Relaxed structures: Cmcm SrSn(010) on Fm-3m Ni(111)

3 cells of SrSn(010) on 13 of Ni(111), with [10-1] along [2-31]; the film is strained by +3.5% and −4.4% in the plane and +0.4% along its normal. The learned potential PET-MAD placed the film on the substrate, for up to three pairs of terminations. DFT then relaxed up to 6 Å on each side of the interface, with the rest of the substrate held and the rest of the film rigid, and the same atoms of each slab alone.

The interface (78 Ni, 12 Sn and 12 Sr atoms), relaxed in r2SCAN+rVV10:
102
Lattice="-1.2265 6.3729 0 -9.8118 -4.2486 0 0 0 34.56" pbc="T T F"
Ni -8.585 -3.541 6.625
Ni -9.812 -1.416 6.625
Ni -7.359 -1.416 6.625
Ni -4.906 -1.416 6.625
Ni -8.585 0.708 6.625
Ni -6.132 0.708 6.625
Ni -3.679 0.708 6.625
Ni -1.226 0.708 6.625
Ni -7.359 2.832 6.625
Ni -4.906 2.832 6.625
Ni -2.453 2.832 6.625
Ni -3.679 4.957 6.625
Ni -1.226 4.957 6.625
Ni -9.812 -2.832 8.628
Ni -7.359 -2.832 8.628
Ni -8.585 -0.708 8.628
Ni -6.132 -0.708 8.628
Ni -3.679 -0.708 8.628
Ni -9.812 1.416 8.628
Ni -7.359 1.416 8.628
Ni -4.906 1.416 8.628
Ni -2.453 1.416 8.628
Ni -6.132 3.54 8.628
Ni -3.679 3.54 8.628
Ni -1.226 3.54 8.628
Ni -2.453 5.665 8.628
Ni -8.585 -2.124 10.63
Ni -6.132 -2.124 10.63
Ni -9.812 0 10.63
Ni -7.359 0 10.63
Ni -4.906 0 10.63
Ni -2.453 0 10.63
Ni 0 0 10.63
Ni -8.585 2.124 10.63
Ni -6.132 2.124 10.63
Ni -3.679 2.124 10.63
Ni -1.226 2.124 10.63
Ni -4.906 4.249 10.63
Ni -2.453 4.249 10.63
Ni -8.586 -3.545 12.627
Ni -9.815 -1.417 12.641
Ni -7.367 -1.413 12.623
Ni -4.901 -1.419 12.632
Ni -8.588 0.707 12.632
Ni -6.128 0.706 12.618
Ni -3.675 0.705 12.633
Ni -1.23 0.712 12.64
Ni -7.354 2.833 12.629
Ni -4.903 2.842 12.638
Ni -2.454 2.832 12.644
Ni -3.676 4.952 12.637
Ni -1.233 4.953 12.631
Ni -9.792 -2.842 14.63
Ni -7.365 -2.812 14.598
Ni -6.156 -0.721 14.602
Ni -3.657 -0.723 14.636
Ni -9.841 1.397 14.618
Ni -7.333 1.399 14.606
Ni -4.912 1.44 14.597
Ni -2.458 5.676 14.634
Ni -8.591 -0.703 14.654
Ni -2.478 1.412 14.651
Ni -6.14 3.545 14.662
Ni -3.679 3.539 14.663
Ni -1.225 3.555 14.653
Ni -4.921 0.015 16.448
Ni -8.584 2.116 16.431
Ni -1.224 2.113 16.512
Ni -6.149 -2.121 16.637
Ni -2.47 4.286 16.63
Ni -9.807 -4.244 16.676
Ni -8.591 -2.128 16.678
Ni -9.8 0.001 16.734
Ni -7.351 0.01 16.678
Ni -2.471 0.024 16.721
Ni -6.162 2.116 16.678
Ni -3.72 2.127 16.705
Ni -4.922 4.242 16.674
Sn -8.282 -0.841 19.035
Sr -4.754 -0.484 19.021
Sn -1.218 -0.346 19.034
Sr -8.774 2.352 19.016
Sn -5.23 2.716 19.06
Sr -1.822 2.848 19.057
Sn -9.61 -2.687 21.323
Sn -6.755 0.902 21.287
Sn -3.893 4.409 21.26
Sr -6.162 -2.295 22.04
Sr -10.221 0.512 21.989
Sr -3.289 1.219 22.039
Sr -9.624 -2.667 24.732
Sr -6.762 0.873 24.732
Sr -3.901 4.414 24.732
Sn -6.142 -2.311 25.466
Sn -10.23 0.521 25.466
Sn -3.28 1.229 25.466
Sn -4.709 -0.54 27.393
Sn -8.797 2.292 27.393
Sn -1.847 3 27.393
Sr -8.189 -0.897 27.946
Sr -1.239 -0.189 27.946
Sr -5.327 2.643 27.946

The strained slab of Cmcm SrSn(010) alone (12 Sn and 12 Sr atoms), relaxed in r2SCAN+rVV10:
24
Lattice="-1.2265 6.3729 0 -9.8118 -4.2486 0 0 0 22.4" pbc="T T F"
Sr -4.721 -0.536 6.601
Sr -8.809 2.297 6.601
Sr -1.859 3.005 6.601
Sn -8.194 -0.89 7.185
Sn -1.244 -0.182 7.185
Sn -5.333 2.651 7.185
Sn -9.626 -2.66 9.096
Sn -6.764 0.881 9.096
Sn -3.902 4.421 9.096
Sr -6.152 -2.306 9.821
Sr -10.24 0.527 9.821
Sr -3.29 1.235 9.821
Sr -9.628 -2.663 12.556
Sr -6.766 0.878 12.556
Sr -3.905 4.418 12.556
Sn -6.146 -2.307 13.29
Sn -10.235 0.526 13.29
Sn -3.284 1.234 13.29
Sn -4.713 -0.536 15.217
Sn -8.801 2.297 15.217
Sn -1.851 3.005 15.217
Sr -8.193 -0.893 15.77
Sr -1.243 -0.185 15.77
Sr -5.331 2.648 15.77
